Relaxed structures: Ru(0001) on MoN(10−10) (δ-MoN structure)

The metal film is strained to fit the substrate, and the learned potential PET-MAD placed it. DFT then relaxed the substrate's upper half and the film's two nearest planes, with the rest of the film rigid.

The substrate's slab alone (48 Mo and 48 N atoms), relaxed in r2SCAN+rVV10:
96
Lattice="-5.7234 5.6299 0 -5.7234 -11.2597 0 0 0 27.9579" pbc="T T F"
N -7.148 -7.064 5.5
N -7.148 -1.434 5.5
N -1.424 -1.434 5.5
N -4.288 -7.074 5.59
N -7.145 -4.247 5.604
N -4.287 -1.444 5.59
N -7.145 1.383 5.604
N -1.422 1.383 5.604
N -4.287 4.186 5.59
Mo -8.536 -8.435 6.243
Mo -8.539 -5.682 6.24
Mo -5.752 -5.687 6.238
Mo -8.536 -2.805 6.243
Mo -2.812 -2.805 6.243
Mo -8.539 -0.052 6.24
Mo -5.752 -0.058 6.238
Mo -2.816 -0.052 6.24
Mo -5.752 5.572 6.238
Mo -5.762 -8.437 6.262
Mo -5.762 -2.807 6.262
Mo -5.762 2.823 6.262
N -10.011 -4.239 6.772
N -4.288 -4.239 6.772
N -4.288 1.391 6.772
N -8.572 -7.098 7.829
N -5.728 -7.012 7.83
N -8.572 -1.468 7.829
N -2.849 -1.468 7.829
N -5.728 -1.382 7.83
N -5.728 4.248 7.83
Mo -4.334 -8.477 8.55
Mo -9.959 -5.621 8.526
Mo -4.236 -5.621 8.526
Mo -4.334 -2.847 8.55
Mo -4.236 0.009 8.526
Mo -4.334 2.782 8.55
Mo -7.099 -8.467 8.59
Mo -7.216 -5.609 8.553
Mo -7.099 -2.838 8.59
Mo -7.216 0.021 8.553
Mo -1.493 0.021 8.553
Mo -7.099 2.792 8.59
N -5.723 -9.984 9.42
N -5.723 -4.354 9.42
N -8.585 -4.176 9.421
N -2.862 -4.176 9.421
N -5.723 1.276 9.42
N -2.862 1.454 9.421
N -10.007 -7.028 10.234
N -4.283 -7.028 10.234
N -4.283 -1.398 10.234
N -7.153 -7.021 10.27
N -7.152 -1.391 10.27
N -1.429 -1.391 10.27
Mo -5.707 -8.455 11.071
Mo -8.589 -8.425 11.132
Mo -5.711 -5.685 11.136
Mo -8.589 -2.795 11.132
Mo -5.707 -2.825 11.071
Mo -2.865 -2.795 11.132
Mo -5.711 -0.055 11.136
Mo -5.707 2.805 11.071
Mo -5.71 5.575 11.136
Mo -8.593 -5.657 11.153
Mo -8.593 -0.027 11.153
Mo -2.87 -0.027 11.153
N -7.143 -9.855 11.838
N -10.022 -4.221 11.845
N -7.143 -4.225 11.838
N -4.298 -4.221 11.845
N -7.143 1.405 11.838
N -4.298 1.409 11.845
N -8.582 -7.023 12.908
N -8.582 -1.394 12.908
N -2.858 -1.393 12.908
Mo -7.112 -8.466 13.41
Mo -4.326 -8.464 13.422
Mo -10.058 -5.587 13.437
Mo -7.109 -5.581 13.435
Mo -4.335 -5.587 13.437
Mo -7.112 -2.837 13.41
Mo -4.326 -2.834 13.422
Mo -7.109 0.049 13.435
Mo -4.335 0.043 13.437
Mo -1.386 0.049 13.435
Mo -7.112 2.793 13.41
Mo -4.326 2.796 13.422
N -5.721 -7.03 14.061
N -8.58 -4.181 14.082
N -2.857 -4.181 14.082
N -5.721 -1.4 14.061
N -2.857 1.449 14.082
N -5.721 4.23 14.061
N -5.721 -9.841 14.176
N -5.721 -4.211 14.176
N -5.721 1.419 14.176

The strained film alone (60 Ru atoms), relaxed in r2SCAN+rVV10:
60
Lattice="-5.7234 5.6299 0 -5.7234 -11.2597 0 0 0 27.9579" pbc="T T F"
Ru -6.436 -9.72 16.47
Ru -8.344 -7.843 16.47
Ru -5.673 -7.093 16.47
Ru -10.252 -5.967 16.47
Ru -7.581 -5.216 16.47
Ru -4.91 -4.466 16.47
Ru -2.239 -3.715 16.47
Ru -9.489 -3.34 16.47
Ru -6.818 -2.589 16.47
Ru -4.147 -1.838 16.47
Ru -1.476 -1.088 16.47
Ru -8.725 -0.712 16.47
Ru -6.054 0.038 16.47
Ru -3.383 0.789 16.47
Ru -5.291 2.666 16.47
Ru -6.806 -8.196 18.508
Ru -4.135 -7.445 18.508
Ru -8.714 -6.319 18.508
Ru -6.043 -5.568 18.508
Ru -3.372 -4.818 18.508
Ru -10.622 -4.442 18.508
Ru -7.951 -3.692 18.508
Ru -5.28 -2.941 18.508
Ru -2.609 -2.19 18.508
Ru -7.188 -1.064 18.508
Ru -4.517 -0.314 18.508
Ru -1.846 0.437 18.508
Ru -6.424 1.563 18.508
Ru -3.753 2.314 18.508
Ru -5.661 4.19 18.508
Ru -6.434 -9.714 20.614
Ru -8.342 -7.837 20.614
Ru -5.671 -7.087 20.614
Ru -10.25 -5.961 20.614
Ru -7.579 -5.21 20.614
Ru -4.908 -4.459 20.614
Ru -2.237 -3.709 20.614
Ru -9.487 -3.333 20.614
Ru -6.816 -2.583 20.614
Ru -4.145 -1.832 20.614
Ru -1.474 -1.081 20.614
Ru -8.723 -0.706 20.614
Ru -6.053 0.045 20.614
Ru -3.382 0.795 20.614
Ru -5.289 2.672 20.614
Ru -6.816 -8.213 22.742
Ru -4.145 -7.462 22.742
Ru -8.723 -6.336 22.742
Ru -6.053 -5.585 22.742
Ru -3.382 -4.835 22.742
Ru -10.631 -4.459 22.742
Ru -7.96 -3.709 22.742
Ru -5.289 -2.958 22.742
Ru -2.619 -2.207 22.742
Ru -7.197 -1.081 22.742
Ru -4.526 -0.331 22.742
Ru -1.855 0.42 22.742
Ru -6.434 1.546 22.742
Ru -3.763 2.296 22.742
Ru -5.671 4.173 22.742
